Relaxed structures from a DFT study of these cases:
- an O vacancy with added F near the interface of amorphous SiO2 on amorphous InGaZnO4
- an O vacancy near the interface of amorphous SiO2 on amorphous InGaZnO4

They can include metastable forms and reference structures, such as a clean host or a free molecule. Learned potentials proposed many of the starting structures, and made any amorphous part.

A periodic cell (FGa20In20O149Si35Zn20, charge +1), relaxed in r2SCAN:
245
Lattice="11 0 0 0 11 0 0 0 26.3236" pbc="T T T"
O 6.889 4.58 0.012
Si 9.327 10.151 0.038
O 4.705 10.344 0.095
O 7.639 10.049 0.199
O 9.817 0.625 0.288
O 6.702 1.945 0.417
Zn 0.523 5.858 0.407
Zn 8.83 2.172 0.468
O 4.624 3.835 0.529
O 1.595 7.55 0.546
O 2.095 2.568 0.644
Ga 6.246 0.205 0.704
O 2.063 10.474 0.813
In 5.454 5.851 0.948
O 9.646 6.109 0.928
O 6.747 7.481 1.108
O 10.061 9.156 1.116
In 8.753 7.655 1.844
O 9.011 3.39 1.943
Zn 2.972 3.96 1.855
Ga 0.9 8.889 1.857
In 1.81 1.123 2.139
O 1.052 4.843 2.078
O 5.968 10.9 2.478
O 4.231 5.527 2.634
Ga 10.608 3.776 2.715
Zn 4.493 9.547 2.658
O 2.612 8.618 2.881
O 5.895 3.004 3.099
O 10.851 7.688 3.114
O 0.637 10.431 3.114
O 0.373 2.2 3.242
Zn 7.767 2.746 3.214
O 3.085 2.619 3.305
O 3.44 0.054 3.391
O 8.099 8.739 3.489
Zn 3.588 7.101 3.628
O 6.96 5.71 3.72
Zn 0.689 6.039 3.668
Zn 7.46 10.518 3.735
Ga 5.46 4.64 3.79
In 4.987 1.354 3.961
O 8.45 1.151 4.053
O 5.031 8.368 4.239
Ga 2.12 10.038 4.176
O 10.19 4.763 4.296
Zn 6.766 7.543 4.448
In 10.5 0.823 4.564
O 2.266 6.284 4.817
In 9.775 8.37 4.815
Ga 2.424 2.37 5.024
O 6.25 0.097 5.234
O 1.575 0.754 5.354
In 8.265 5.134 5.365
O 7.119 3.378 5.539
O 4.706 4.886 5.452
O 8.267 7.184 5.734
O 9.779 10.202 5.696
O 4.139 2.098 5.799
O 2.053 9.223 5.771
O 1.669 3.795 5.893
Zn 5.207 9.524 5.878
Zn 10.753 3.901 6.094
In 7.818 1.442 6.246
O 9.965 2.118 6.184
O 10.991 7.343 6.23
Ga 1.791 7.507 6.168
Ga 3.008 5.027 6.25
Ga 5.523 3.671 6.717
O 9.458 5.001 7.154
O 5.847 8.197 7.228
O 4.022 10.41 7.164
O 2.892 6.599 7.332
In 1.769 10.778 7.272
Ga 4.387 1.183 7.542
O 6.021 2.005 7.565
Ga 9.864 6.781 7.594
O 3.825 4.087 7.729
O 6.482 4.983 7.749
Zn 9.647 10.139 7.653
O 7.645 10.704 7.872
Zn 5.193 6.472 7.969
Ga 7.268 8.857 8.142
Zn 10.376 1.992 8.204
O 9.042 8.324 8.249
O 0.048 0.2 8.306
O 2.716 1.493 8.287
O 8.419 2.284 8.344
O 2.024 9.117 8.667
Ga 7.671 3.955 8.788
Ga 2.58 3.277 8.857
O 0.66 3.389 8.861
O 0.155 6.411 8.915
Ga 6.927 1.098 9.161
In 4.134 9.585 9.164
In 2.116 7.09 9.343
O 5.062 0.471 9.48
O 4.306 7.487 9.517
Ga 10.76 4.787 9.677
O 8.895 4.856 9.878
F 2.507 5.137 9.868
O 6.815 8.678 9.959
O 6.622 3.051 10.077
Zn 1.137 9.69 10.351
O 3.451 3.041 10.578
O 7.717 0.398 10.705
O 6.251 5.784 10.771
Ga 5.644 7.486 10.827
O 10.446 10.279 10.906
In 8.514 9.431 11.044
O 3.051 10.114 11.004
In 3.695 1.064 11.184
Zn 5.171 4.021 11.168
Ga 8.011 5.649 11.341
O 1.553 7.903 11.255
O 9.764 2.338 11.448
O 0.361 4.838 11.442
In 7.72 2.225 11.749
Zn 1.857 3.58 11.657
O 8.896 7.2 11.704
Ga 10.725 0.844 11.885
O 1.443 1.59 11.973
O 5.646 2.079 12.282
O 5.014 8.384 12.26
O 7.857 4.272 12.613
In 0.502 6.678 12.583
Zn 10.113 3.831 12.669
In 2.97 8.751 12.844
O 4.747 4.91 13.035
O 7.821 9.402 13.019
O 2.543 6.565 13.343
O 3.668 0.928 13.359
O 2.374 3.925 13.517
O 10.146 10.975 13.48
Zn 8.711 7.727 13.622
Si 5.21 1.325 13.702
O 10.157 5.515 13.738
O 10.591 8.251 13.705
Ga 5.977 9.068 13.703
Si 3.337 5.209 13.849
O 1.555 9.982 13.818
O 6.086 10.967 13.813
Zn 8.09 0.051 14.009
In 1.899 1.876 14.113
O 8.273 1.973 14.112
O 10.871 2.65 14.102
In 6.373 4.031 14.178
Si 0.01 9.751 14.179
O 6.886 7.597 14.502
O 4.252 9.037 14.644
O 5.429 2.375 14.868
Si 9.559 2.443 15.026
Si 9.866 5.36 15.327
O 3.648 5.386 15.438
O 9.161 3.922 15.604
O 6.555 5.236 15.741
O 8.849 6.567 15.736
O 10.473 9.875 15.733
Si 7.202 6.673 15.813
O 2.156 1.931 16.087
O 0.263 5.504 16.091
O 9.894 1.421 16.227
Si 4.159 9.584 16.182
O 5.477 10.504 16.363
O 8.011 10.695 16.448
O 2.841 10.431 16.541
Si 9.633 10.885 16.674
Si 3.771 4.977 17.004
O 4.55 3.587 17.098
Si 2.561 0.893 17.227
O 6.758 7.429 17.157
O 4.295 8.39 17.246
Si 6.637 0.07 17.305
O 6.439 1.66 17.529
O 2.273 4.882 17.638
Si 0.758 5.429 17.621
Si 5.072 2.403 18.035
O 4.625 5.987 17.952
Si 5.354 7.416 17.973
O 3.889 1.301 18.082
O 0.68 6.944 18.204
O 10.006 10.666 18.214
O 1.375 0.774 18.318
O 10.73 4.492 18.453
O 6.633 10.353 18.751
Si 10.976 0.647 19.082
O 10.159 2.033 19.22
O 5.798 7.954 19.446
O 5.408 3.022 19.498
O 2.655 8.071 19.574
Si 10.411 3.537 19.72
Si 1.2 7.364 19.666
Si 5.945 9.509 19.943
O 4.41 9.916 20.293
O 3.146 4.015 20.427
O 0.212 8.399 20.423
O 0.232 0.033 20.542
O 1.339 6.01 20.525
O 9.134 4.074 20.584
O 0.691 3.489 20.697
Si 4.717 3.826 20.701
Si 3.368 8.807 20.833
O 5.3 5.33 20.901
Si 1.795 4.577 21.085
Si 0.638 9.691 21.325
O 6.763 9.743 21.301
O 2.22 9.589 21.657
O 4.035 7.638 21.75
O 4.911 2.997 22.073
Si 5.024 6.403 22.08
Si 8.813 3.976 22.169
O 7.515 3.066 22.446
O 6.463 7.009 22.436
O 1.939 4.782 22.677
O 10.895 9.716 22.741
O 8.892 8.052 22.787
Si 6.811 10.392 22.797
O 6.118 0.849 22.877
O 10.145 3.431 22.903
O 8.545 5.431 22.87
Si 6.118 2.448 22.988
O 8.403 10.638 23.06
Si 7.871 6.877 23.168
O 4.395 5.583 23.359
Si 9.456 9.46 23.375
Si 2.941 5.074 23.895
O 6.151 9.427 23.892
O 5.817 2.921 24.513
Si 10.548 3.46 24.469
O 0.714 2.369 24.718
O 2.978 3.68 24.732
O 2.393 6.327 24.8
O 7.629 6.895 24.786
O 9.644 9.389 24.97
O 2.949 0.927 25.099
O 10.894 4.945 25.077
O 2.832 9.105 25.074
O 9.102 3.206 25.209
Si 2.208 2.381 25.356
In 8.721 5.272 25.649
In 6.272 8.447 25.63
Si 2.794 7.604 25.731
Si 3.124 10.499 25.89
Si 5.938 3.265 26.083
O 4.352 7.341 26.21

A periodic cell (FGa20In20O149Si35Zn20, charge +1), relaxed in HSE06:
245
Lattice="11 0 0 0 11 0 0 0 26.3236" pbc="T T T"
O 6.878 4.565 0.002
O 4.753 10.33 0.042
Si 9.315 10.097 0.079
O 7.625 9.982 0.186
O 9.765 0.567 0.386
O 6.716 1.91 0.426
O 1.566 7.513 0.533
Zn 8.849 2.163 0.551
O 4.652 3.779 0.573
Zn 0.452 5.828 0.556
Ga 6.273 0.17 0.731
O 2.17 2.526 0.728
O 2.13 10.459 0.843
In 5.397 5.816 0.916
O 9.548 6.075 0.98
O 6.652 7.472 1.109
O 10.01 9.076 1.163
In 8.626 7.624 1.847
Ga 0.931 8.763 1.904
Zn 3.014 3.888 1.978
O 9.065 3.259 2.126
In 1.924 1.041 2.204
O 1.069 4.77 2.179
O 6.045 10.801 2.498
O 4.318 5.436 2.686
Zn 4.618 9.413 2.735
Ga 10.693 3.647 2.825
O 2.728 8.492 2.855
O 10.981 7.547 3.11
O 5.977 2.85 3.206
O 0.738 10.276 3.165
O 0.446 2.045 3.291
O 3.137 2.539 3.449
Zn 7.847 2.545 3.39
O 3.519 10.963 3.384
O 8.146 8.56 3.625
Ga 5.546 4.524 3.807
Zn 3.67 7.012 3.756
Zn 7.449 10.336 3.825
O 7.008 5.632 3.914
Zn 0.816 5.95 3.85
In 5.045 1.22 4.07
O 8.534 0.917 4.19
Ga 2.252 9.869 4.161
O 5.132 8.25 4.304
O 10.327 4.606 4.432
In 10.621 0.651 4.609
Zn 6.847 7.426 4.796
In 9.929 8.221 4.776
O 2.396 6.203 4.977
Ga 2.531 2.205 5.17
O 6.239 10.913 5.301
O 1.684 0.572 5.44
In 8.39 4.966 5.377
O 4.756 4.59 5.462
O 7.282 3.206 5.608
O 2.588 9.073 5.738
O 10.085 9.987 5.735
O 8.577 6.979 5.84
O 4.19 1.811 5.963
Zn 5.104 9.359 6
O 1.81 3.608 6.138
O 0.178 7.162 6.143
O 10.123 1.928 6.231
Zn 10.862 3.727 6.19
In 7.938 1.268 6.304
Ga 3.122 4.966 6.286
Ga 1.924 7.546 6.487
Ga 5.625 3.538 6.78
O 6.18 7.979 7.035
O 9.493 4.823 7.27
In 2.049 10.551 7.294
O 3.083 6.448 7.455
Ga 9.964 6.694 7.48
O 6.147 1.871 7.599
O 4.24 10.135 7.605
Ga 4.567 0.951 7.747
O 6.565 4.903 7.731
Zn 9.911 9.971 7.662
O 3.926 3.97 7.803
O 7.904 10.685 7.837
Ga 7.449 8.84 8.037
Zn 5.379 6.501 8.145
Zn 10.508 1.783 8.227
O 1.619 8.69 8.222
O 8.606 2.227 8.336
O 9.191 8.217 8.253
O 0.316 0.041 8.397
O 2.824 1.287 8.42
Ga 2.536 3.096 8.594
Ga 7.964 3.979 8.595
O 0.344 6.225 8.775
O 0.703 3.308 8.858
Ga 7.11 1.193 9.222
In 2.22 7.047 9.382
Ga 10.759 4.732 9.626
O 4.349 7.449 9.624
O 5.17 0.594 9.678
O 6.835 8.889 9.781
In 4.792 9.504 9.779
O 6.866 3.045 9.919
O 8.921 4.944 9.877
Zn 0.939 9.643 9.968
O 3.356 3.128 10.375
Zn 5.224 3.755 10.564
O 6.095 5.642 10.718
O 7.78 0.531 10.819
O 2.909 10.079 10.761
In 3.243 1.087 10.886
F 3.115 5.685 10.857
O 10.36 10.292 10.85
In 8.416 9.502 11.023
O 1.4 8 11.127
O 0.435 4.95 11.342
Ga 7.895 5.723 11.255
O 9.79 2.474 11.38
Ga 4.769 6.685 11.42
Zn 2.04 3.878 11.592
O 8.829 7.244 11.693
Ga 10.634 0.888 11.774
In 7.777 2.424 11.785
O 1.342 1.69 11.856
O 4.787 8.446 12.084
O 5.694 2.532 12.248
In 0.246 6.861 12.416
Zn 10.29 3.891 12.615
O 7.784 4.45 12.604
In 2.724 8.925 12.749
O 3.598 1.156 13.005
O 7.634 9.452 12.97
O 4.569 5.606 13.065
O 9.975 0.074 13.365
O 2.237 6.835 13.413
O 5.933 0.149 13.541
Si 5.108 1.544 13.464
O 2.417 4.121 13.474
Zn 8.543 7.815 13.609
O 10.439 8.399 13.625
Ga 5.79 9.18 13.552
O 10.232 5.542 13.686
O 1.393 10.18 13.729
Zn 7.926 0.153 13.882
In 6.105 4.199 13.925
Si 3.121 5.546 13.895
In 1.879 2.004 13.982
O 8.224 2.052 14.031
O 10.844 2.693 14.08
Si 10.852 9.893 14.096
O 6.616 7.693 14.424
O 4.105 9.23 14.502
O 5.189 2.534 14.703
Si 9.49 2.526 14.962
Si 9.771 5.445 15.231
O 8.665 6.643 15.439
O 9.103 4.005 15.52
O 3.441 5.589 15.474
O 6.404 5.266 15.568
Si 7.01 6.712 15.661
O 10.349 10.007 15.651
O 2.122 1.968 15.944
Si 4.086 9.686 16.076
O 9.782 1.53 16.191
O 0.048 5.669 16.16
O 5.414 10.595 16.237
O 7.912 10.797 16.425
O 2.769 10.493 16.503
Si 9.529 10.995 16.629
Si 3.605 5.091 17.011
Si 2.481 0.976 17.132
O 4.411 3.715 17.061
O 6.676 7.378 17.081
O 4.266 8.452 17.08
Si 6.524 0.182 17.234
O 6.316 1.773 17.409
O 2.109 4.931 17.627
Si 0.597 5.494 17.658
O 4.46 6.101 17.949
Si 5.272 7.485 17.888
O 3.793 1.399 17.998
Si 4.964 2.511 17.956
O 1.275 0.901 18.199
O 9.939 10.739 18.153
O 0.576 6.983 18.293
O 10.607 4.526 18.496
O 6.481 10.497 18.695
Si 10.93 0.685 19.034
O 10.096 2.048 19.267
O 5.734 8.067 19.332
O 5.342 3.076 19.428
O 2.6 8.104 19.602
Si 1.164 7.369 19.733
Si 10.347 3.554 19.761
Si 5.868 9.599 19.889
O 4.342 9.964 20.302
O 0.272 0.005 20.443
O 3.114 3.968 20.465
O 0.175 8.375 20.515
O 1.365 6.009 20.564
O 0.649 3.505 20.7
Si 4.697 3.836 20.683
O 9.105 4.078 20.677
O 5.237 5.355 20.862
Si 3.334 8.833 20.855
Si 1.773 4.558 21.11
O 6.72 9.79 21.236
Si 0.613 9.712 21.331
O 4.055 7.673 21.739
O 2.187 9.591 21.7
O 4.978 3.007 22.037
Si 5.005 6.408 22.065
Si 8.824 3.96 22.265
O 6.472 6.952 22.414
O 7.55 3.023 22.544
O 1.911 4.726 22.703
O 10.833 9.809 22.719
O 8.894 8.038 22.825
Si 6.76 10.368 22.767
O 6.081 0.829 22.883
Si 6.121 2.426 23.008
O 10.164 3.435 22.994
O 8.54 5.412 22.977
O 8.342 10.604 23.07
Si 7.855 6.874 23.198
O 4.358 5.58 23.327
Si 9.431 9.468 23.393
O 6.108 9.364 23.828
Si 2.916 5.075 23.901
O 5.788 2.885 24.53
Si 10.566 3.471 24.562
O 2.363 6.358 24.742
O 0.731 2.389 24.834
O 2.97 3.714 24.795
O 7.585 6.913 24.808
O 9.671 9.411 24.982
O 2.967 0.937 25.131
O 2.825 9.107 25.092
O 10.887 4.96 25.16
O 9.129 3.208 25.304
Si 2.241 2.39 25.432
In 8.7 5.284 25.64
In 6.199 8.456 25.615
Si 2.757 7.596 25.714
Si 3.153 10.497 25.903
Si 5.952 3.227 26.098
O 4.311 7.3 26.185

A periodic cell (FGa20In20O149Si35Zn20, charge +1), relaxed in HSE06:
245
Lattice="11 0 0 0 11 0 0 0 26.3236" pbc="T T T"
Si 9.316 10.098 0.079
O 4.753 10.321 0.051
O 7.625 9.969 0.187
O 9.754 0.568 0.397
O 6.716 1.904 0.426
O 1.569 7.506 0.529
Zn 8.847 2.17 0.573
O 4.655 3.771 0.573
Zn 0.448 5.824 0.555
Ga 6.278 0.162 0.729
O 2.182 2.514 0.734
O 2.126 10.447 0.844
In 5.398 5.805 0.91
O 9.543 6.074 0.97
O 6.636 7.473 1.115
O 10.016 9.075 1.159
In 8.618 7.629 1.823
Ga 0.943 8.763 1.893
Zn 3.013 3.884 1.98
In 1.936 1.032 2.212
O 9.065 3.265 2.151
O 1.071 4.762 2.174
O 6.062 10.786 2.499
O 4.328 5.424 2.688
Zn 4.642 9.395 2.734
Ga 10.706 3.635 2.831
O 2.762 8.483 2.843
O 0.009 7.541 3.103
O 5.982 2.833 3.215
O 0.759 10.262 3.169
O 0.442 2.024 3.275
Zn 7.858 2.538 3.419
O 3.534 10.96 3.379
O 3.125 2.556 3.473
O 8.16 8.548 3.613
Ga 5.547 4.508 3.806
Zn 0.834 5.945 3.847
Zn 3.681 7.003 3.759
Zn 7.467 10.321 3.827
O 7.018 5.602 3.917
In 5.073 1.19 4.07
O 8.553 0.9 4.203
Ga 2.275 9.847 4.152
O 5.151 8.229 4.316
O 10.386 4.573 4.463
In 10.647 0.644 4.617
Zn 6.864 7.401 4.789
In 9.941 8.214 4.759
O 2.418 6.17 4.97
Ga 2.578 2.201 5.2
O 6.253 10.88 5.303
O 1.716 0.576 5.436
In 8.432 4.953 5.36
O 4.771 4.573 5.481
O 7.322 3.188 5.594
O 2.589 9.046 5.729
O 10.13 9.97 5.734
O 8.581 6.968 5.82
O 4.25 1.834 5.954
Zn 5.123 9.32 6.017
O 0.167 7.126 6.117
O 10.158 1.923 6.243
Zn 10.912 3.717 6.244
In 7.972 1.247 6.309
O 1.911 3.568 6.308
Ga 3.171 5.001 6.304
Ga 1.893 7.54 6.503
Ga 5.687 3.523 6.754
O 6.21 7.964 7.079
O 9.505 4.813 7.263
In 2.061 10.538 7.283
O 2.958 6.389 7.489
Ga 9.961 6.69 7.476
O 6.183 1.846 7.578
O 4.253 10.131 7.59
Ga 4.581 0.948 7.729
O 6.626 4.889 7.716
Zn 9.956 9.944 7.664
O 7.951 10.692 7.829
O 4.073 3.952 7.951
Ga 7.47 8.88 8.034
O 9.195 8.214 8.242
O 1.588 8.688 8.192
O 2.822 1.294 8.322
Zn 10.508 1.758 8.254
O 0.336 0.035 8.407
O 8.621 2.218 8.356
Zn 5.632 6.547 8.376
Ga 2.49 3.087 8.484
Ga 8.017 3.971 8.576
O 0.666 3.318 8.829
O 0.304 6.248 8.794
Ga 7.099 1.22 9.227
In 2.184 7.069 9.388
Ga 10.757 4.74 9.636
O 4.297 7.504 9.612
O 5.152 0.621 9.655
O 6.825 8.915 9.769
In 4.773 9.534 9.78
O 6.81 3.089 9.878
Zn 5.086 3.886 9.898
O 8.919 4.946 9.876
Zn 0.942 9.699 9.989
O 3.287 3.122 10.302
O 6.085 5.788 10.488
O 2.888 10.13 10.745
O 7.75 0.565 10.821
F 3.121 5.676 10.803
O 10.337 10.338 10.845
In 3.269 1.132 10.918
In 8.401 9.537 11.024
O 1.379 8.033 11.125
Ga 7.853 5.759 11.201
O 0.443 4.964 11.341
O 9.732 2.504 11.394
Ga 4.746 6.706 11.39
Zn 2.052 3.884 11.573
O 8.81 7.261 11.663
Ga 10.599 0.927 11.789
In 7.696 2.49 11.767
O 1.318 1.722 11.866
O 4.763 8.47 12.072
O 5.671 2.461 12.286
In 0.211 6.878 12.402
O 7.65 4.518 12.546
Zn 10.315 3.888 12.613
In 2.704 8.948 12.751
O 3.571 1.105 13.029
O 4.542 5.646 13.018
O 7.611 9.461 12.954
O 9.944 0.085 13.366
O 2.204 6.849 13.396
Si 5.082 1.512 13.499
O 2.416 4.132 13.455
O 5.906 0.117 13.614
Zn 8.507 7.816 13.587
O 10.403 8.407 13.613
Ga 5.763 9.178 13.559
O 10.194 5.54 13.665
O 1.359 10.186 13.724
Zn 7.9 0.177 13.853
In 6.001 4.172 13.869
Si 3.1 5.568 13.868
In 1.869 2.013 13.987
O 8.2 2.077 14.016
O 10.828 2.694 14.085
Si 10.82 9.899 14.092
O 6.583 7.682 14.392
O 4.07 9.213 14.51
O 5.107 2.521 14.728
Si 9.463 2.531 14.957
Si 9.736 5.45 15.216
O 3.437 5.595 15.446
O 8.624 6.64 15.416
O 9.086 4.01 15.521
O 6.369 5.241 15.507
Si 6.966 6.688 15.622
O 10.322 10.007 15.648
O 2.086 1.978 15.951
O 0.009 5.692 16.148
Si 4.049 9.679 16.082
O 9.747 1.53 16.184
O 5.381 10.576 16.261
O 7.885 10.789 16.428
O 2.737 10.5 16.499
Si 9.499 10.996 16.624
Si 3.581 5.09 16.987
O 6.626 7.355 17.042
Si 2.455 0.982 17.133
O 4.386 3.716 17.053
O 4.217 8.444 17.087
Si 6.501 0.176 17.236
O 6.291 1.768 17.4
O 2.079 4.93 17.587
Si 0.57 5.496 17.64
Si 4.943 2.511 17.943
O 4.425 6.094 17.941
Si 5.239 7.476 17.873
O 3.769 1.403 17.996
O 9.917 10.742 18.148
O 1.254 0.906 18.205
O 0.561 6.977 18.292
O 10.591 4.523 18.488
O 6.471 10.501 18.704
Si 10.906 0.685 19.032
O 10.071 2.049 19.27
O 5.723 8.06 19.311
O 5.328 3.078 19.415
O 2.589 8.092 19.603
Si 1.151 7.36 19.731
Si 10.333 3.555 19.756
Si 5.857 9.588 19.882
O 4.331 9.954 20.297
O 0.248 0 20.44
O 3.104 3.966 20.463
O 0.162 8.369 20.512
O 1.349 6.003 20.569
O 0.639 3.499 20.692
Si 4.689 3.834 20.673
O 9.101 4.086 20.684
O 5.229 5.354 20.855
Si 3.323 8.825 20.852
Si 1.761 4.551 21.107
O 6.705 9.767 21.235
Si 0.6 9.708 21.324
O 4.048 7.669 21.739
O 2.174 9.588 21.693
O 4.977 3.006 22.028
Si 4.997 6.402 22.061
Si 8.821 3.954 22.271
O 6.466 6.939 22.417
O 7.548 3.016 22.546
O 1.902 4.711 22.702
O 10.825 9.803 22.715
O 8.888 8.029 22.832
Si 6.748 10.357 22.759
O 6.073 0.822 22.868
Si 6.115 2.418 22.999
O 10.16 3.425 23
O 8.535 5.402 22.998
O 8.33 10.594 23.064
Si 7.846 6.868 23.204
O 4.35 5.571 23.322
Si 9.424 9.464 23.391
O 6.095 9.362 23.828
Si 2.908 5.065 23.896
O 5.782 2.87 24.526
Si 10.567 3.459 24.568
O 2.356 6.351 24.735
O 0.732 2.378 24.845
O 2.966 3.708 24.797
O 7.575 6.912 24.814
O 9.671 9.419 24.979
O 2.969 0.928 25.136
O 2.828 9.1 25.091
O 10.888 4.951 25.16
O 9.132 3.198 25.316
Si 2.244 2.381 25.437
In 8.7 5.277 25.628
In 6.187 8.451 25.611
Si 2.757 7.585 25.707
Si 3.153 10.488 25.906
Si 5.952 3.217 26.092
O 4.31 7.284 26.175
O 6.878 4.557 26.315
